Relaxed surfaces of Cu2InGaS4 (I-4)

Miller indices refer to the conventional cell with roughly a = 5.4 Å, c = 10.8 Å. A slab's termination, or an adsorbate's site, needn't be the most stable one. Unless it was free, the lattice is the bulk crystal's, which may come from another functional.

A (101) slab (6 Cu, 3 Ga, 3 In and 12 S atoms), relaxed in r2SCAN with the first 10 atoms held:
24
Lattice="5.4163 0 0 -2.7081 6.059 0 0 0 28.3676" pbc="T T F"
S 1.44 5.485 11.507
Cu 2.708 3.638 12.015
S 1.428 1.796 12.513
Cu 2.708 0.003 13.226
S -1.44 4.341 13.797
In 0 2.428 14.438
S 3.988 0.509 15.089
Ga 2.708 4.852 15.649
S 1.44 3.064 16.352
Cu 2.708 1.217 16.86
S 1.244 4.109 7.375
Cu 2.687 5.522 7.996
Cu 2.454 2.834 8.726
S 1.361 0.758 8.993
In 0.148 4.822 9.457
S 4.057 2.969 10.258
Ga 0.003 1.192 10.822
S -1.312 5.448 17.372
Cu 0.039 3.714 18.082
S 4.075 1.911 18.581
In 2.693 5.964 19.383
Ga 2.34 2.243 19.945
S 1.198 4.136 20.035
S 1.537 0.604 21.127

A (110) slab (12 Cu, 6 Ga, 6 In and 24 S atoms), relaxed in r2SCAN:
48
Lattice="7.6598 0 0 0 10.8401 0 0 0 25.8297" pbc="T T F"
S 7.519 9.706 6.912
S 1.767 3.35 7.853
Cu 1.145 8.321 7.857
Ga 5.761 8.863 8.007
In 3.959 10.771 8.816
Cu 7.606 0.115 8.88
S 5.697 6.721 8.915
S 1.792 1.548 9.055
S 5.838 1.587 9.056
Cu 2.996 4.746 9.073
In 0.104 5.23 9.069
S 2.095 6.872 9.099
Cu 5.738 8.154 10.766
S 0.048 9.511 10.808
Ga 5.729 2.651 11.02
S 3.81 3.927 10.976
Ga 1.965 8.207 11.005
Cu 1.862 2.574 11.092
S 3.844 9.51 11.07
S 7.636 3.945 11.186
S 1.8 6.811 12.82
S 5.859 6.904 12.819
Cu 3.871 0.008 12.911
In 7.621 0.024 12.906
In 3.869 5.444 12.924
Cu 7.619 5.428 12.918
S 2.03 1.391 13.009
S 5.631 1.483 13.011
S 3.854 9.365 14.643
Cu 1.968 7.994 14.737
Ga 1.865 2.787 14.825
S 7.646 4.09 14.759
Ga 5.761 8.072 14.81
S 0.02 9.347 14.854
S 3.782 4.091 15.022
Cu 5.752 2.734 15.064
S 1.735 1.452 16.731
S 2.038 6.968 16.774
S 5.652 7.007 16.773
Cu 0.834 10.166 16.757
In 3.726 10.65 16.761
S 5.792 1.3 16.915
In 7.531 5.351 17.013
Cu 3.884 5.535 16.95
Ga 5.729 3.443 17.823
Cu 2.685 2.901 17.973
S 2.063 8.77 17.977
S 3.971 4.286 18.918

A (101) slab (6 Cu, 3 Ga, 3 In and 12 S atoms), relaxed in r2SCAN with the first 10 atoms held:
24
Lattice="5.4163 0 0 -2.7081 6.059 0 0 0 28.3048" pbc="T T F"
Cu 2.708 0.003 11.444
S -1.44 4.341 12.015
In 0 2.428 12.656
S 3.988 0.509 13.307
Ga 2.708 4.852 13.867
S 1.44 3.064 14.57
Cu 2.708 1.217 15.078
S -1.28 5.434 15.576
Cu 0 3.641 16.29
S 3.977 1.92 16.86
S 1.163 0.68 7.148
S 3.95 2.891 8.346
In -0.367 5.034 8.309
Ga 0.007 1.284 8.962
S 1.505 5.497 9.785
Cu 2.776 3.604 10.164
S 1.424 1.81 10.73
In 0.002 0.016 17.505
S 1.313 4.116 18.123
Ga 2.795 2.442 18.791
S 1.551 0.559 19.406
Cu -0.317 4.464 19.568
Cu -0.018 1.751 20.248
S 3.801 3.079 20.7

A (102) slab (12 Cu, 6 Ga, 6 In and 24 S atoms), relaxed in r2SCAN with the first 16 atoms held:
48
Lattice="5.4163 0 0 0 15.3249 0 0 0 24.1305" pbc="T T F"
S 1.428 0.015 11.001
Cu 2.708 1.92 11.112
Ga 2.708 5.751 11.112
S 1.28 7.556 11.122
In 2.708 9.582 11.112
S 1.268 11.6 11.109
Cu 2.708 13.413 11.112
S 1.44 3.833 11.214
S 4.136 5.763 12.917
In 0 0.005 13.027
S 3.977 2.023 13.024
Cu 0 3.837 13.027
Cu 0 7.668 13.027
Ga 0 11.499 13.027
S 3.988 13.304 13.038
S 4.148 9.581 13.129
S 1.411 3.84 7.014
S 1.262 7.614 7.087
S 1.279 11.296 7.096
S 1.202 0.089 7.271
Cu 2.282 5.753 7.736
Ga 2.306 9.383 7.733
Cu 2.321 1.977 7.772
In 2.28 13.346 7.924
In 0.122 3.916 9.049
Cu 0.138 7.631 9.075
S 4.126 9.582 9.07
Cu 0.093 11.49 9.075
Ga 5.393 0.126 9.203
S 4.012 1.897 9.235
S 3.988 5.891 9.211
S 4.24 13.402 9.349
S 1.434 11.542 14.843
S 1.267 3.663 14.917
S 1.394 7.773 14.874
Ga 2.764 1.868 15.036
In 2.724 5.601 14.956
Cu 2.768 9.651 15.009
S 1.442 15.28 15.039
Cu 2.925 13.463 15.113
Ga 5.101 7.701 16.284
Cu 5.017 0.056 16.359
Cu 4.992 3.822 16.354
In 4.968 11.66 16.429
S 3.948 1.953 16.9
S 4.183 5.804 16.977
S 3.965 9.469 17.001
S 3.91 13.625 17.155

A (112) slab (8 Cu, 4 Ga, 4 In and 16 S atoms), relaxed in r2SCAN with the first 16 atoms held:
32
Lattice="6.6367 0 0 0 7.6598 0 0 0 24.5572" pbc="T T F"
S 1.057 1.802 10.302
S 4.551 3.838 10.298
S 1.048 5.858 10.316
S 4.42 7.652 10.482
Cu 2.216 0 11.132
Cu 5.535 1.915 11.132
In 2.216 3.83 11.132
Ga 5.535 5.745 11.132
S 2.34 0.008 13.426
S 5.474 2.028 13.444
S 5.483 5.632 13.43
S 2.21 3.822 13.61
In 0.006 0 14.259
Ga 3.324 1.915 14.259
Cu 0.006 3.83 14.259
Cu 3.324 5.745 14.259
S 3.239 2.042 7.222
S 3.216 5.596 7.217
S 0.12 7.658 7.178
S 6.612 3.823 7.304
Ga 1.064 1.943 7.945
Cu 4.452 3.878 7.923
Cu 1.087 5.685 7.921
In 4.385 7.626 7.912
S 3.353 1.729 16.522
S 6.582 3.664 16.614
S 3.34 5.492 16.602
Cu 1.135 1.788 16.723
Ga 1.151 5.506 16.716
Cu 4.368 7.424 16.675
S 6.621 7.482 16.793
In 4.354 3.552 18.359

A (110) slab (12 Cu, 6 Ga, 6 In and 24 S atoms), relaxed in r2SCAN:
48
Lattice="7.6598 0 0 0 10.8401 0 0 0 25.846" pbc="T T F"
S 1.669 6.87 6.822
S 5.868 6.789 7.244
Cu 0.089 5.709 7.763
In 3.642 6.068 7.795
Cu 1.897 8.035 8.825
S 3.869 9.346 8.872
S 3.854 3.848 9.043
S 0.011 3.91 9.025
Ga 5.923 8.278 9.001
S 0.096 9.492 8.988
Cu 5.77 2.938 9.688
Ga 1.927 2.952 9.719
Cu 3.841 5.331 10.897
S 2 6.754 10.93
S 5.571 6.873 10.948
In 3.869 10.648 10.91
Cu 7.652 10.6 10.919
S 1.804 1.236 11.096
S 5.884 1.259 11.13
In 7.547 5.462 11.091
S 3.871 3.944 12.791
Ga 1.934 8.02 12.849
S 0.017 9.321 12.818
Cu 1.942 2.656 12.926
Cu 5.718 8.076 12.92
Ga 5.726 2.6 12.997
S 7.642 3.901 13.028
S 3.789 9.364 13.055
S 1.776 6.679 14.716
In 0.112 0.042 14.755
S 5.856 6.656 14.75
S 5.66 1.334 14.916
S 2.089 1.453 14.898
Cu 0.008 5.18 14.927
In 3.79 5.228 14.936
Cu 3.818 10.751 14.949
Ga 5.733 8.372 16.127
Cu 1.889 8.358 16.158
Ga 1.737 2.858 16.845
S 3.806 9.268 16.803
S 7.649 9.33 16.821
S 7.564 4.072 16.858
Cu 5.763 2.614 17.021
S 3.791 3.926 16.974
Cu 7.571 0.289 18.083
In 4.018 0.648 18.051
S 1.792 1.369 18.602
S 5.991 1.45 19.024
